Relaxed point defects in TiN (Fm-3m)

Each is one defect in a periodic cell, named by the atoms that it adds and removes. Nearby atoms may have rearranged, and its site needn't be the most stable one. Unless it was free, the lattice is the bulk crystal's, which may come from another functional.

Cu in place of one Ti atom (CuN36Ti35), relaxed in PBEsol:
72
Lattice="0 -4.2039 8.4079 8.4079 0 4.2039 -4.2039 8.4079 0" pbc="T T T"
Cu 0 0 0
N -2.102 4.204 0
Ti 2.077 0 2.082
N 4.204 0 2.102
Ti -0.006 2.084 2.082
N 2.1 2.1 2.102
Ti -2.096 4.205 2.094
N 0.002 4.203 2.1
Ti 2.102 4.204 2.102
N -2.103 6.307 2.101
Ti -0.001 6.314 2.108
N -0.003 0 2.162
N 0 -2.102 4.204
N 2.078 -0.004 4.204
Ti 4.15 0.004 4.203
N 6.246 -0.003 4.204
Ti -2.102 2.102 4.204
N -0.004 2.101 4.203
Ti 2.092 2.097 4.196
N 4.204 2.078 4.2
Ti 6.326 2.077 4.204
Ti 4.205 4.15 4.208
N -2.104 4.201 4.205
Ti -0.002 4.205 4.202
N 2.103 4.205 4.2
N 4.204 6.246 4.2
Ti -2.11 6.3 4.203
N 0.001 6.308 4.206
Ti 2.119 6.325 4.198
Ti 0.004 -0.001 4.258
Ti 0 -2.122 6.33
N 2.1 -2.102 6.308
Ti 4.204 -2.102 6.306
N -0.004 0 6.33
Ti 2.097 -0.008 6.316
N 4.205 -0.004 6.305
Ti 6.325 -0.006 6.288
N -2.102 2.104 6.307
Ti -0.008 2.112 6.311
N 2.102 2.102 6.306
Ti 4.212 2.092 6.301
N 6.306 2.1 6.304
Ti -2.122 4.21 6.323
N -0.001 4.208 6.307
Ti 2.107 4.212 6.296
N 4.208 4.204 6.282
N 2.103 6.306 6.304
Ti 4.204 6.326 6.281
Ti 2.084 -2.122 8.414
N 4.203 -2.104 8.405
Ti 6.314 -2.096 8.409
N 0 -2.042 8.411
N 2.101 -0.001 8.412
Ti 4.205 -0.002 8.409
N 6.308 0.002 8.407
Ti -0.001 0.054 8.404
Ti -2.122 2.127 8.408
N 0 2.126 8.412
Ti 2.112 2.107 8.416
N 4.208 2.103 8.409
N -2.042 4.207 8.408
Ti 0.054 4.2 8.409
N 2.126 4.208 8.408
Ti 4.2 4.205 8.354
Ti 4.205 -2.11 10.504
N 6.307 -2.103 10.51
N 4.201 0.001 10.512
Ti 6.3 -0.001 10.518
N 2.104 2.103 10.51
Ti 4.21 2.119 10.529
Ti 2.127 4.204 10.53
N 4.207 4.204 10.45

Cu in place of one N atom (CuN35Ti36), relaxed in PBEsol:
72
Lattice="0 -4.2039 8.4079 8.4079 0 4.2039 -4.2039 8.4079 0" pbc="T T T"
Ti 2.096 -0.175 2.099
N -0.008 -0.01 2.098
Ti -0.175 2.099 2.108
Cu 2.102 2.102 2.102
Ti -2.11 4.209 2.1
N -0.006 4.208 2.101
N -2.106 6.249 2.097
Ti 0 6.306 2.102
Ti 0.011 0.001 4.196
N 2.103 -0.006 4.208
Ti 4.192 0.012 4.192
N 6.303 0.002 4.209
N -0.01 2.098 4.212
N 4.208 2.101 4.21
Ti 6.306 2.102 4.204
N -2.1 4.197 4.204
Ti 0.001 4.196 4.193
N 2.098 4.212 4.214
Ti 4.196 4.193 4.203
N -4.204 6.307 4.197
Ti -2.1 6.298 4.209
N 0.005 6.309 4.202
Ti 2.11 6.309 4.215
N 4.204 6.306 4.204
Ti 2.099 2.108 4.379
N 2.107 -2.106 6.249
Ti -0.005 -2.1 6.298
N 0.002 0.005 6.309
Ti 2.102 0 6.306
N 4.202 -0.005 6.303
Ti 6.302 -0.011 6.314
N -2.103 2.103 6.305
Ti -0.011 2.11 6.309
Ti 4.209 2.1 6.314
N 6.249 2.097 6.31
Ti -2.1 4.192 6.3
N 0 4.204 6.306
Ti 2.1 4.216 6.311
N 4.197 4.204 6.304
Ti 0.011 6.298 6.302
N 2.103 6.305 6.307
Ti 4.192 6.3 6.304
N 2.097 2.106 6.363
Ti 2.105 -2.108 8.233
Ti 0.008 -4.193 8.409
N -0.004 -2.101 8.402
N 4.214 -2.098 8.4
Ti 6.311 -2.1 8.396
N -2.099 -0.002 8.403
Ti 0.012 -0.012 8.42
N 2.101 0.006 8.404
Ti 4.193 -0.001 8.416
N 6.306 0 8.408
Ti -2.11 2.098 8.396
N -0.005 2.099 8.409
Ti 2.1 2.11 8.402
N 4.204 2.1 8.415
Ti 6.3 2.1 8.42
N -2.098 4.196 8.398
Ti -0.001 4.212 8.419
N 2.1 4.211 8.408
Ti 4.204 4.204 8.408
Ti 4.379 -2.099 10.504
N 6.363 -2.097 10.506
N 4.212 0.01 10.514
Ti 6.309 0.011 10.502
Ti 2.108 0.175 10.513
Ti 4.216 2.108 10.512
N 2.106 2.159 10.515
N 0.006 4.2 10.51
Ti 2.11 4.198 10.512
N 4.211 4.204 10.511
